Relaxed structures from a DFT study of these cases:
- tetrakis(dimethylamido)hafnium adsorbed on a full inhibitor layer of 3-hexyne (bound by hexyne + H* → C6H11*; 2.8 per nm²) on Cu2O(100) with 5.6 bridging OH per nm² (a model of copper's native oxide)
- the reaction O-H* + Hf(NMe2)4 → O-Hf(NMe2)3* + HNMe2 (Hf(NMe2)4 = tetrakis(dimethylamido)hafnium) at a full inhibitor layer of 3-hexyne (bound by hexyne + H* → C6H11*; 2.8 per nm²) on Cu2O(100) with 5.6 bridging OH per nm² (a model of copper's native oxide)
- the reaction Hf(NMe2)4 → Hf(NMe2)3* + NMe2* (Hf(NMe2)4 = tetrakis(dimethylamido)hafnium) at a full inhibitor layer of 3-hexyne (bound by hexyne + H* → C6H11*; 2.8 per nm²) on Cu2O(100) with 5.6 bridging OH per nm² (a model of copper's native oxide)
- the reaction O-[C6H11]* + Hf(NMe2)4 → O-Hf(NMe2)3* + [C6H11]NMe2 (Hf(NMe2)4 = tetrakis(dimethylamido)hafnium) at a full inhibitor layer of 3-hexyne (bound by hexyne + H* → C6H11*; 2.8 per nm²) on Cu2O(100) with 5.6 bridging OH per nm² (a model of copper's native oxide)
- tetrakis(dimethylamido)hafnium adsorbed on a full inhibitor layer of 3-hexyne (bound by hexyne + H* → C6H11*; 2.8 per nm²), less one molecule per cell, on Cu2O(100) with 5.6 bridging OH per nm² (a model of copper's native oxide)
- the reaction O-H* + Hf(NMe2)4 → O-Hf(NMe2)3* + HNMe2 (Hf(NMe2)4 = tetrakis(dimethylamido)hafnium) at a full inhibitor layer of 3-hexyne (bound by hexyne + H* → C6H11*; 2.8 per nm²), less one molecule per cell, on Cu2O(100) with 5.6 bridging OH per nm² (a model of copper's native oxide)
- the reaction Hf(NMe2)4 → Hf(NMe2)3* + NMe2* (Hf(NMe2)4 = tetrakis(dimethylamido)hafnium) at a full inhibitor layer of 3-hexyne (bound by hexyne + H* → C6H11*; 2.8 per nm²), less one molecule per cell, on Cu2O(100) with 5.6 bridging OH per nm² (a model of copper's native oxide)
- the reaction O-[C6H11]* + Hf(NMe2)4 → O-Hf(NMe2)3* + [C6H11]NMe2 (Hf(NMe2)4 = tetrakis(dimethylamido)hafnium) at a full inhibitor layer of 3-hexyne (bound by hexyne + H* → C6H11*; 2.8 per nm²), less one molecule per cell, on Cu2O(100) with 5.6 bridging OH per nm² (a model of copper's native oxide)

They can include metastable forms and reference structures, such as a clean host or a free molecule. Learned potentials proposed many of the starting structures, and made any amorphous part.

A slab (C26Cu64H70HfN4O40), relaxed in r2SCAN+rVV10 with the first 56 atoms held:
205
Lattice="11.9648 0 0 0 11.9648 0 0 0 30" pbc="T T F"
H 2.984 0.804 6.008
H 8.967 0.816 6.012
H 5.975 3.802 6.002
H 11.955 3.81 6.005
H 2.991 6.791 6.003
H 8.97 6.787 6
H 5.982 9.79 6.003
H 11.963 9.783 6.015
O 5.976 2.989 6.521
O 11.957 2.994 6.521
O 2.989 5.976 6.522
O 8.971 5.975 6.521
O 5.98 8.975 6.521
O 11.962 8.967 6.53
O 2.984 11.954 6.526
O 8.966 11.963 6.525
Cu 1.565 0.014 7.71
Cu 4.402 0.014 7.711
Cu 7.549 0.019 7.712
Cu 10.384 0.017 7.71
Cu 1.411 3.013 7.706
Cu 4.558 3.011 7.706
Cu 7.394 3.013 7.707
Cu 10.54 3.014 7.707
Cu 1.57 6.001 7.707
Cu 4.406 5.999 7.709
Cu 7.552 5.999 7.706
Cu 10.388 6.001 7.708
Cu 1.416 8.988 7.714
Cu 4.563 8.997 7.707
Cu 7.397 8.995 7.708
Cu 10.542 8.988 7.713
O 5.975 0.001 8.656
O 2.984 2.989 8.651
O 8.967 2.991 8.653
O 5.98 5.982 8.652
O 11.962 5.983 8.652
O 2.992 8.972 8.655
O 8.968 8.971 8.656
O 11.957 11.963 8.655
Cu 2.983 1.487 9.713
Cu 5.978 1.505 9.71
Cu 8.969 1.488 9.714
Cu 11.959 1.503 9.708
Cu 2.985 4.491 9.708
Cu 5.98 4.481 9.716
Cu 8.97 4.493 9.71
Cu 11.96 4.482 9.714
Cu 2.989 7.469 9.715
Cu 5.978 7.486 9.708
Cu 8.969 7.469 9.718
Cu 11.961 7.485 9.71
Cu 2.986 10.476 9.71
Cu 5.977 10.463 9.717
Cu 8.969 10.476 9.71
Cu 11.958 10.46 9.715
O 3.023 0.002 10.803
O 5.956 2.987 10.789
O 11.939 2.996 10.783
O 2.884 5.981 10.778
O 9.027 5.972 10.792
O 0.016 8.98 10.81
O 5.986 8.963 10.802
O 8.969 11.955 10.77
Cu 10.474 0.04 11.806
Cu 1.511 0.112 11.832
Cu 7.471 2.979 11.838
Cu 10.426 3.024 11.832
Cu 4.398 5.93 11.79
Cu 7.5 5.889 11.81
Cu 4.542 11.918 11.832
Cu 7.467 11.883 11.809
Cu 4.474 2.934 11.885
Cu 1.462 3.022 11.858
Cu 1.447 6.086 11.91
Cu 10.503 6.067 11.889
Cu 7.491 8.766 11.872
Cu 10.503 8.835 11.92
Cu 4.476 9.053 11.872
Cu 1.495 9.165 11.916
O 5.931 5.828 12.77
O 11.961 0.159 12.861
O 2.957 3.012 12.928
O 8.95 2.983 12.926
O 6.017 11.833 12.917
O 11.958 6.282 13.001
O 8.99 8.535 12.952
O 3.007 9.267 12.986
Cu 8.909 1.296 13.71
Cu 6.21 1.526 13.722
Cu 6.112 10.154 13.74
Cu 8.852 10.18 13.749
Cu 11.699 1.694 13.848
Cu 6.031 4.323 13.804
Cu 2.958 4.644 13.782
Cu 11.752 4.645 13.81
Cu 5.958 7.335 13.785
Cu 2.977 7.663 13.878
Cu 0.232 7.934 13.853
Cu 0.173 10.62 13.863
Cu 8.897 4.478 14.017
Cu 8.806 7.022 14.033
Cu 2.441 1.781 14.179
Cu 3.572 10.523 14.263
O 8.727 11.717 14.752
O 11.614 3.185 14.897
O 3.003 6.129 14.919
H 4.527 0.657 14.968
O 6.211 2.917 14.971
O 6.022 8.716 14.984
O 0.398 9.32 15.153
O 8.772 5.721 15.37
H 5.159 8.773 15.421
H 9.404 11.649 15.44
H 5.442 2.839 15.548
O 2.052 0.717 15.633
H 10.818 6.888 15.626
C 4.263 11.781 15.63
H 11.008 3.331 15.674
H 0.61 6.682 15.763
H 8.475 2.673 15.942
H 6.211 10.899 15.926
H 1.2 3.994 16.122
H 3.755 4.041 16.054
H 11.326 11.433 16.118
C 2.944 11.897 16.136
H 9.865 1.593 16.178
H 9.041 8.278 16.22
C 3.101 6.037 16.271
C 11.657 6.867 16.328
H 7.014 7.109 16.349
C 11.683 9.4 16.327
C 5.411 11.343 16.525
H 6.566 1.202 16.638
H 2.936 8.091 16.644
C 9.221 2.34 16.672
C 3.178 4.633 16.781
H 7.748 9.352 16.771
C 11.14 10.56 16.751
C 1.826 3.984 17.013
H 5.823 4.97 17.005
H 11.54 5.982 16.961
C 8.33 8.461 17.028
C 3.068 7.104 17.089
C 11.748 8.146 17.146
N 10.017 3.445 17.182
N 7.477 7.287 17.241
H 5.075 10.553 17.205
C 6.037 0.527 17.312
H 1.949 2.939 17.303
Hf 8.946 5.271 17.34
H 1.446 10.958 17.278
H 3.016 10.167 17.376
C 2.518 11.136 17.358
H 8.68 1.823 17.478
H 5.638 3.331 17.647
H 11.683 2.247 17.692
H 3.723 4.624 17.719
H 0.738 8.15 17.683
H 1.3 4.5 17.816
H 5.768 8.411 17.783
H 5.29 1.108 17.857
C 6.008 4.342 17.88
H 10.967 8.162 17.904
H 6.766 0.15 18.036
H 8.877 8.636 17.95
H 9.683 11.546 17.951
C 10.499 10.826 18.083
C 10.943 2.91 18.166
N 7.386 4.341 18.243
C 6.431 7.649 18.205
H 5.841 6.779 18.474
H 10.041 9.921 18.479
H 2.435 0.95 18.609
C 3.041 6.976 18.592
H 11.482 3.702 18.681
H 5.381 4.712 18.71
C 2.828 11.896 18.651
H 0.027 0.278 18.808
H 0.032 5.869 18.804
H 3.898 11.949 18.841
H 10.418 2.311 18.928
H 3.869 6.347 18.938
H 2.136 6.441 18.909
N 9.905 6.049 19.03
H 6.892 8.058 19.104
H 2.215 8.916 19.117
H 3.975 8.883 19.084
C 11.458 11.357 19.151
H 7.311 2.485 19.262
C 3.088 8.3 19.344
C 7.615 3.53 19.421
H 0.234 10.596 19.406
C 11.25 6.139 19.547
H 2.365 11.397 19.503
H 8.67 3.536 19.705
H 7.96 6.29 19.828
H 11.492 7.155 19.901
C 9.001 6.474 20.091
H 10.914 11.619 20.063
H 7.036 3.907 20.279
H 9.116 7.55 20.315
H 11.388 5.467 20.41
H 3.102 8.133 20.422
H 9.206 5.933 21.027

A slab (C24Cu64H63HfN3O40), relaxed in r2SCAN+rVV10 with the first 56 atoms held:
195
Lattice="11.9648 0 0 0 11.9648 0 0 0 30" pbc="T T F"
H 2.984 0.804 6.008
H 8.967 0.816 6.012
H 5.975 3.802 6.002
H 11.955 3.81 6.005
H 2.991 6.791 6.003
H 8.97 6.787 6
H 5.982 9.79 6.003
H 11.963 9.783 6.015
O 5.976 2.989 6.521
O 11.957 2.994 6.521
O 2.989 5.976 6.522
O 8.971 5.975 6.521
O 5.98 8.975 6.521
O 11.962 8.967 6.53
O 2.984 11.954 6.526
O 8.966 11.963 6.525
Cu 1.565 0.014 7.71
Cu 4.402 0.014 7.711
Cu 7.549 0.019 7.712
Cu 10.384 0.017 7.71
Cu 1.411 3.013 7.706
Cu 4.558 3.011 7.706
Cu 7.394 3.013 7.707
Cu 10.54 3.014 7.707
Cu 1.57 6.001 7.707
Cu 4.406 5.999 7.709
Cu 7.552 5.999 7.706
Cu 10.388 6.001 7.708
Cu 1.416 8.988 7.714
Cu 4.563 8.997 7.707
Cu 7.397 8.995 7.708
Cu 10.542 8.988 7.713
O 5.975 0.001 8.656
O 2.984 2.989 8.651
O 8.967 2.991 8.653
O 5.98 5.982 8.652
O 11.962 5.983 8.652
O 2.992 8.972 8.655
O 8.968 8.971 8.656
O 11.957 11.963 8.655
Cu 2.983 1.487 9.713
Cu 5.978 1.505 9.71
Cu 8.969 1.488 9.714
Cu 11.959 1.503 9.708
Cu 2.985 4.491 9.708
Cu 5.98 4.481 9.716
Cu 8.97 4.493 9.71
Cu 11.96 4.482 9.714
Cu 2.989 7.469 9.715
Cu 5.978 7.486 9.708
Cu 8.969 7.469 9.718
Cu 11.961 7.485 9.71
Cu 2.986 10.476 9.71
Cu 5.977 10.463 9.717
Cu 8.969 10.476 9.71
Cu 11.958 10.46 9.715
O 2.936 0 10.801
O 6.007 2.989 10.786
O 11.937 2.991 10.782
O 2.974 5.979 10.784
O 8.996 5.978 10.797
O 0.077 8.974 10.797
O 5.983 8.965 10.8
O 8.91 11.959 10.775
Cu 1.426 0.075 11.841
Cu 1.477 2.996 11.833
Cu 4.462 5.947 11.844
Cu 4.446 11.932 11.833
Cu 7.383 11.911 11.794
Cu 10.393 11.959 11.844
Cu 4.526 2.92 11.872
Cu 7.496 3.042 11.866
Cu 10.45 3.057 11.863
Cu 7.491 5.944 11.852
Cu 1.509 5.982 11.88
Cu 10.491 6 11.87
Cu 7.504 8.844 11.853
Cu 10.567 8.896 11.906
Cu 4.507 9.013 11.912
Cu 1.553 9.073 11.913
O 11.886 0.059 12.892
O 2.991 2.958 12.878
O 5.966 5.884 12.879
O 0.023 6.044 12.939
O 9.029 8.735 12.907
O 5.921 11.88 12.904
O 8.974 3.124 12.958
O 3.031 9.128 13.023
Cu 8.822 1.439 13.699
Cu 8.763 10.354 13.728
Cu 6.124 1.537 13.767
Cu 6.06 4.328 13.847
Cu 11.85 4.449 13.843
Cu 3.026 4.542 13.802
Cu 6.085 7.439 13.832
Cu 0.235 7.694 13.76
Cu 6.08 10.253 13.805
Cu 0.145 10.439 13.78
Cu 11.684 1.611 13.872
Cu 3.037 7.52 13.91
Cu 9.008 4.651 13.999
Cu 8.994 7.279 14.042
Cu 2.425 1.69 14.063
Cu 3.513 10.376 14.332
O 8.404 11.89 14.699
O 6.233 2.911 15.021
O 11.756 3.046 15.027
O 3.076 5.991 14.965
O 6.257 8.829 15.024
O 0.394 9.079 15.03
H 4.391 0.532 15.121
O 9.033 5.953 15.308
O 1.859 0.597 15.426
H 10.492 10.72 15.54
H 5.481 2.877 15.624
H 5.492 8.805 15.617
H 8.827 11.889 15.565
H 11.035 3.168 15.678
C 4.043 11.652 15.739
H 11.093 6.286 15.845
H 0.867 6.452 15.799
H 3.838 3.92 16.014
C 2.659 11.752 16.038
C 11.49 8.998 16.083
H 8.362 2.443 16.171
H 5.741 5.49 16.172
H 9.811 1.415 16.338
C 3.227 5.912 16.316
C 10.513 9.901 16.262
H 5.92 10.758 16.323
H 1.383 3.769 16.543
C 0.002 6.532 16.458
H 6.908 6.749 16.539
H 3.002 7.962 16.605
C 3.411 4.515 16.835
H 0.983 10.771 16.85
C 5.056 11.238 16.79
H 6.164 1.123 16.912
C 9.157 2.136 16.858
C 6.367 5.904 16.977
Hf 9.212 5.194 17.147
C 3.178 7.003 17.097
C 11.827 7.923 17.063
H 8.601 10.407 17.052
C 2.013 10.969 17.148
H 0.155 5.773 17.23
N 9.938 3.272 17.315
C 2.14 3.833 17.326
H 2.517 10.009 17.271
C 9.533 9.939 17.395
N 7.278 4.931 17.531
H 0.81 8.199 17.541
H 4.621 10.499 17.469
C 5.577 0.48 17.573
H 2.362 2.812 17.646
H 4.147 4.525 17.64
H 8.689 1.604 17.701
H 11.673 2.144 17.742
H 5.696 6.304 17.747
H 9.249 8.923 17.682
H 11.061 7.91 17.835
H 5.996 3.282 17.886
H 4.76 1.077 17.988
C 10.967 2.826 18.239
H 1.728 4.372 18.183
H 6.227 0.173 18.397
H 1.515 0.736 18.356
C 6.675 3.966 18.412
H 10.393 11.694 18.352
C 2.008 11.735 18.474
H 11.542 3.666 18.629
C 3.236 6.983 18.595
C 10.062 10.689 18.622
H 4.974 8.279 18.792
H 3.018 11.909 18.849
H 7.443 3.354 18.891
H 3.716 6.061 18.937
N 9.659 6.261 18.869
H 2.219 6.952 19.016
H 7.728 7.111 18.973
H 3.431 9.112 18.983
H 10.923 10.165 19.044
H 10.529 2.29 19.094
H 6.095 4.46 19.208
H 11.676 5.702 19.196
C 3.963 8.183 19.198
H 1.46 11.171 19.231
H 9.3 10.776 19.4
C 8.633 7.012 19.574
C 10.854 6.227 19.687
H 8.982 8.026 19.824
H 11.218 7.239 19.929
H 4.04 8.094 20.283
H 8.355 6.526 20.522
H 10.668 5.72 20.646

A slab (C18Cu64H46O40), relaxed in r2SCAN+rVV10 with the first 56 atoms held:
168
Lattice="11.9648 0 0 0 11.9648 0 0 0 27.5" pbc="T T F"
H 2.984 0.804 6.008
H 8.967 0.816 6.012
H 5.975 3.802 6.002
H 11.955 3.81 6.005
H 2.991 6.791 6.003
H 8.97 6.787 6
H 5.982 9.79 6.003
H 11.963 9.783 6.015
O 5.976 2.989 6.521
O 11.957 2.994 6.521
O 2.989 5.976 6.522
O 8.971 5.975 6.521
O 5.98 8.975 6.521
O 11.962 8.967 6.53
O 2.984 11.954 6.526
O 8.966 11.963 6.525
Cu 1.565 0.014 7.71
Cu 4.402 0.014 7.711
Cu 7.549 0.019 7.711
Cu 10.384 0.017 7.71
Cu 1.411 3.013 7.706
Cu 4.558 3.011 7.706
Cu 7.394 3.013 7.707
Cu 10.54 3.014 7.707
Cu 1.57 6.001 7.706
Cu 4.406 5.999 7.708
Cu 7.552 5.999 7.706
Cu 10.388 6.001 7.708
Cu 1.416 8.988 7.714
Cu 4.563 8.997 7.706
Cu 7.397 8.995 7.708
Cu 10.542 8.988 7.713
O 5.975 0.001 8.656
O 2.984 2.989 8.651
O 8.967 2.991 8.653
O 5.98 5.982 8.652
O 11.962 5.983 8.652
O 2.992 8.972 8.655
O 8.968 8.971 8.656
O 11.957 11.963 8.655
Cu 2.983 1.487 9.713
Cu 5.978 1.505 9.71
Cu 8.969 1.488 9.714
Cu 11.959 1.503 9.708
Cu 2.985 4.491 9.708
Cu 5.98 4.481 9.716
Cu 8.97 4.493 9.71
Cu 11.96 4.482 9.714
Cu 2.989 7.469 9.715
Cu 5.978 7.486 9.708
Cu 8.969 7.469 9.718
Cu 11.961 7.485 9.71
Cu 2.986 10.476 9.71
Cu 5.977 10.463 9.717
Cu 8.969 10.476 9.71
Cu 11.958 10.46 9.715
O 0.009 2.989 10.778
O 6.017 2.991 10.784
O 2.965 5.98 10.783
O 8.942 5.979 10.796
O 0.121 8.967 10.791
O 5.941 8.969 10.799
O 2.965 11.962 10.807
O 8.916 11.963 10.783
Cu 1.518 2.965 11.823
Cu 7.516 3.012 11.844
Cu 10.481 2.989 11.843
Cu 7.493 8.942 11.799
Cu 10.579 8.923 11.84
Cu 10.427 11.917 11.825
Cu 4.544 2.937 11.87
Cu 1.491 5.929 11.874
Cu 4.418 5.989 11.9
Cu 7.429 5.98 11.857
Cu 10.442 5.95 11.867
Cu 1.561 9.028 11.945
Cu 1.457 11.949 11.855
Cu 4.457 11.963 11.869
Cu 7.42 11.955 11.857
Cu 4.5 9.004 11.954
O 9.031 8.929 12.823
O 3.024 2.937 12.882
O 9.001 3.032 12.919
O 11.952 5.882 12.92
O 5.922 5.975 12.937
O 11.916 11.862 12.897
O 5.933 0.005 12.95
O 3.027 9.066 13.062
Cu 8.966 10.554 13.713
Cu 8.959 1.433 13.827
Cu 11.729 1.489 13.821
Cu 6.229 1.594 13.834
Cu 2.886 4.542 13.774
Cu 8.996 7.379 13.823
Cu 0.139 7.488 13.803
Cu 6.183 10.358 13.83
Cu 11.864 4.317 13.884
Cu 6.167 4.415 13.871
Cu 8.972 4.598 13.882
Cu 2.909 7.416 13.875
Cu 6.208 7.524 13.88
Cu 11.892 10.293 13.857
Cu 2.465 1.59 13.981
Cu 3.546 10.296 14.362
O 11.613 2.894 15.036
O 6.491 3.001 15.014
O 2.885 5.935 15.02
O 0.211 8.884 15.038
O 6.513 8.952 15.016
O 8.846 11.94 14.958
O 8.95 6.013 15.074
H 4.41 0.456 15.186
H 7.453 8.973 15.248
O 1.857 0.49 15.321
H 8.091 6.013 15.518
H 9.607 11.939 15.553
H 0.377 2.79 15.662
H 5.868 2.966 15.748
H 9.852 9.766 15.664
H 4.06 3.772 15.819
C 4.031 11.575 15.78
H 4.234 7.875 15.986
C 2.631 11.643 15.978
H 11.67 5.755 16.076
C 3.773 5.851 16.06
C 11.471 8.578 16.178
C 10.266 9.107 16.43
C 4.439 6.931 16.495
H 5.767 10.503 16.501
H 1.715 4.175 16.628
C 3.854 4.472 16.646
H 0.94 10.589 16.672
H 1.271 7.57 16.783
H 6.263 0.924 16.851
C 4.977 11.147 16.888
C 11.574 6.211 17.067
C 0.221 7.612 17.085
C 1.921 10.87 17.056
C 2.552 4.034 17.315
H 10.51 6.238 17.297
H 2.459 9.951 17.294
H 8.08 10.531 17.254
H 4.686 4.409 17.351
H 6.192 7.698 17.38
H 8.656 8.066 17.367
C 5.612 0.402 17.558
H 2.596 2.981 17.602
C 5.387 7.006 17.649
C 9.397 8.842 17.616
H 4.439 10.549 17.628
H 0.108 5.562 17.788
H 5.859 6.036 17.835
H 4.851 1.105 17.909
H 1.186 0.675 18.069
H 0.196 8.006 18.107
C 8.656 10.097 18.076
H 2.352 4.631 18.207
C 1.746 11.735 18.309
H 6.226 0.111 18.413
H 9.985 8.428 18.44
H 9.359 10.86 18.42
H 2.709 0.064 18.73
H 4.241 8.468 18.777
C 4.721 7.5 18.937
H 7.964 9.877 18.892
H 1.193 11.187 19.074
H 3.949 6.801 19.265
H 5.449 7.613 19.744

A slab (C26Cu64H70HfN4O40), relaxed in r2SCAN+rVV10 with the first 56 atoms held:
205
Lattice="11.9648 0 0 0 11.9648 0 0 0 30" pbc="T T F"
H 2.984 0.804 6.008
H 8.967 0.816 6.012
H 5.975 3.802 6.002
H 11.955 3.81 6.005
H 2.991 6.791 6.003
H 8.97 6.787 6
H 5.982 9.79 6.003
H 11.963 9.783 6.015
O 5.976 2.989 6.521
O 11.957 2.994 6.521
O 2.989 5.976 6.522
O 8.971 5.975 6.521
O 5.98 8.975 6.521
O 11.962 8.967 6.53
O 2.984 11.954 6.526
O 8.966 11.963 6.525
Cu 1.565 0.014 7.71
Cu 4.402 0.014 7.711
Cu 7.549 0.019 7.712
Cu 10.384 0.017 7.71
Cu 1.411 3.013 7.706
Cu 4.558 3.011 7.706
Cu 7.394 3.013 7.707
Cu 10.54 3.014 7.707
Cu 1.57 6.001 7.707
Cu 4.406 5.999 7.709
Cu 7.552 5.999 7.706
Cu 10.388 6.001 7.708
Cu 1.416 8.988 7.714
Cu 4.563 8.997 7.707
Cu 7.397 8.995 7.708
Cu 10.542 8.988 7.713
O 5.975 0.001 8.656
O 2.984 2.989 8.651
O 8.967 2.991 8.653
O 5.98 5.982 8.652
O 11.962 5.983 8.652
O 2.992 8.972 8.655
O 8.968 8.971 8.656
O 11.957 11.963 8.655
Cu 2.983 1.487 9.713
Cu 5.978 1.505 9.71
Cu 8.969 1.488 9.714
Cu 11.959 1.503 9.708
Cu 2.985 4.491 9.708
Cu 5.98 4.481 9.716
Cu 8.97 4.493 9.71
Cu 11.96 4.482 9.714
Cu 2.989 7.469 9.715
Cu 5.978 7.486 9.708
Cu 8.969 7.469 9.718
Cu 11.961 7.485 9.71
Cu 2.986 10.476 9.71
Cu 5.977 10.463 9.717
Cu 8.969 10.476 9.71
Cu 11.958 10.46 9.715
O 6.237 2.981 10.748
O 3.004 0.005 10.793
O 8.98 0.001 10.788
O 11.919 2.992 10.77
O 3.035 5.983 10.791
O 8.811 5.979 10.798
O 5.931 8.959 10.803
O 11.951 8.97 10.81
Cu 1.54 3.035 11.697
Cu 10.563 11.934 11.743
Cu 4.757 2.972 11.823
Cu 1.495 6.097 11.797
Cu 10.341 6.076 11.814
Cu 7.431 11.844 11.789
Cu 1.527 0.007 11.859
Cu 7.711 2.89 11.866
Cu 10.475 2.934 11.902
Cu 4.479 5.942 11.94
Cu 7.329 5.915 11.922
Cu 1.452 9.037 11.932
Cu 4.442 8.965 11.917
Cu 7.441 9.008 11.88
Cu 10.452 9.037 11.897
Cu 4.488 11.931 11.86
O 3.131 3.243 12.589
O 11.902 6.195 12.777
O 5.967 11.756 12.885
O 0.041 11.961 12.91
O 2.945 9.083 13.009
O 8.942 9.13 12.963
O 9.102 2.902 13.097
O 5.891 5.729 13.095
Cu 0.171 1.678 13.647
Cu 5.591 1.556 13.737
Cu 6.36 3.942 13.664
Cu 0.042 4.618 13.693
Cu 2.86 4.69 13.705
Cu 9.12 10.821 13.71
Cu 8.895 4.569 13.836
Cu 5.901 10.168 13.805
Cu 3.063 1.968 13.9
Cu 5.959 7.381 13.899
Cu 2.822 7.488 13.92
Cu 8.816 7.531 13.85
Cu 11.877 7.65 13.902
Cu 11.839 10.45 13.954
H 10.027 0.949 14.176
Cu 7.891 2.092 14.341
Cu 3.139 10.332 14.391
O 9.239 0.505 14.524
O 0.042 3.146 14.775
O 8.697 6.046 14.918
O 2.669 5.984 15.025
O 6.024 8.813 15.08
O 11.861 9.025 15.142
H 0.819 3.083 15.347
H 7.295 11.461 15.3
O 2.299 1.318 15.43
H 7.826 5.961 15.364
N 6.501 1.448 15.48
H 6.913 8.842 15.46
H 4.421 11.926 15.612
H 11.621 0.781 15.945
H 11.232 6.135 15.901
C 3.567 11.366 16.012
C 2.43 0.241 16.109
C 6.949 0.19 16.069
H 5.631 3.245 16.124
H 3.394 3.807 16.056
C 3.204 5.906 16.278
H 5.638 5.869 16.251
H 10.385 10.764 16.342
H 9.374 4.121 16.364
O 6.48 5.424 16.442
H 3.517 7.949 16.357
C 11.43 8.965 16.439
C 5.943 2.284 16.526
H 6.133 11.673 16.614
H 9.413 2.368 16.661
H 7.786 0.346 16.766
C 0.109 0.857 16.936
C 3.222 4.526 16.868
C 11.114 6.495 16.929
C 3.6 7.019 16.917
H 1.008 7.593 16.913
H 4.657 9.733 16.86
H 5.072 1.796 16.99
H 1.062 4.281 16.964
C 10.689 9.943 16.987
H 1.02 10.866 16.956
H 0.374 1.9 17.096
C 9.564 3.357 17.127
H 10.048 6.661 17.086
C 1.314 11.914 17.072
C 11.925 7.763 17.185
C 3.876 10.429 17.174
H 6.689 2.457 17.326
H 10.63 3.431 17.384
H 2.993 9.816 17.377
H 6.771 7.814 17.504
H 8.465 8.309 17.511
C 1.937 4.161 17.607
H 4.067 4.431 17.556
H 11.436 5.695 17.598
H 11.301 0.596 17.657
H 1.979 3.125 17.952
H 1.727 0.011 18.085
C 7.642 7.95 18.147
Hf 7.225 4.93 18.23
N 8.719 3.552 18.289
C 4.022 7.108 18.349
H 11.91 7.985 18.254
H 4.858 7.81 18.44
C 10.298 9.999 18.442
H 5.283 11.594 18.383
H 1.792 4.805 18.476
H 9.423 10.651 18.542
C 4.312 11.105 18.481
H 4.396 6.139 18.693
N 7.962 6.706 18.823
H 9.962 9.016 18.769
H 3.604 11.866 18.816
H 8.833 1.543 18.942
H 7.408 8.748 18.867
H 2.51 8.541 18.999
H 5.683 2.466 19.169
C 8.992 2.57 19.314
H 2.078 6.865 19.306
C 2.91 7.571 19.299
H 0.329 9.882 19.319
H 4.4 10.363 19.28
H 11.625 11.511 19.327
C 11.372 10.457 19.438
H 9.968 7.055 19.451
H 10.037 2.627 19.656
N 5.973 4.47 19.778
H 4.253 3.228 19.883
C 5.352 3.167 19.937
C 8.972 6.824 19.854
H 8.344 2.72 20.18
H 3.289 7.665 20.32
H 9.06 5.883 20.405
H 11.019 10.31 20.462
H 8.713 7.612 20.576
H 6.031 6.333 20.745
H 5.602 2.724 20.913
C 5.592 5.342 20.873
H 4.499 5.458 20.936
H 5.926 4.936 21.839
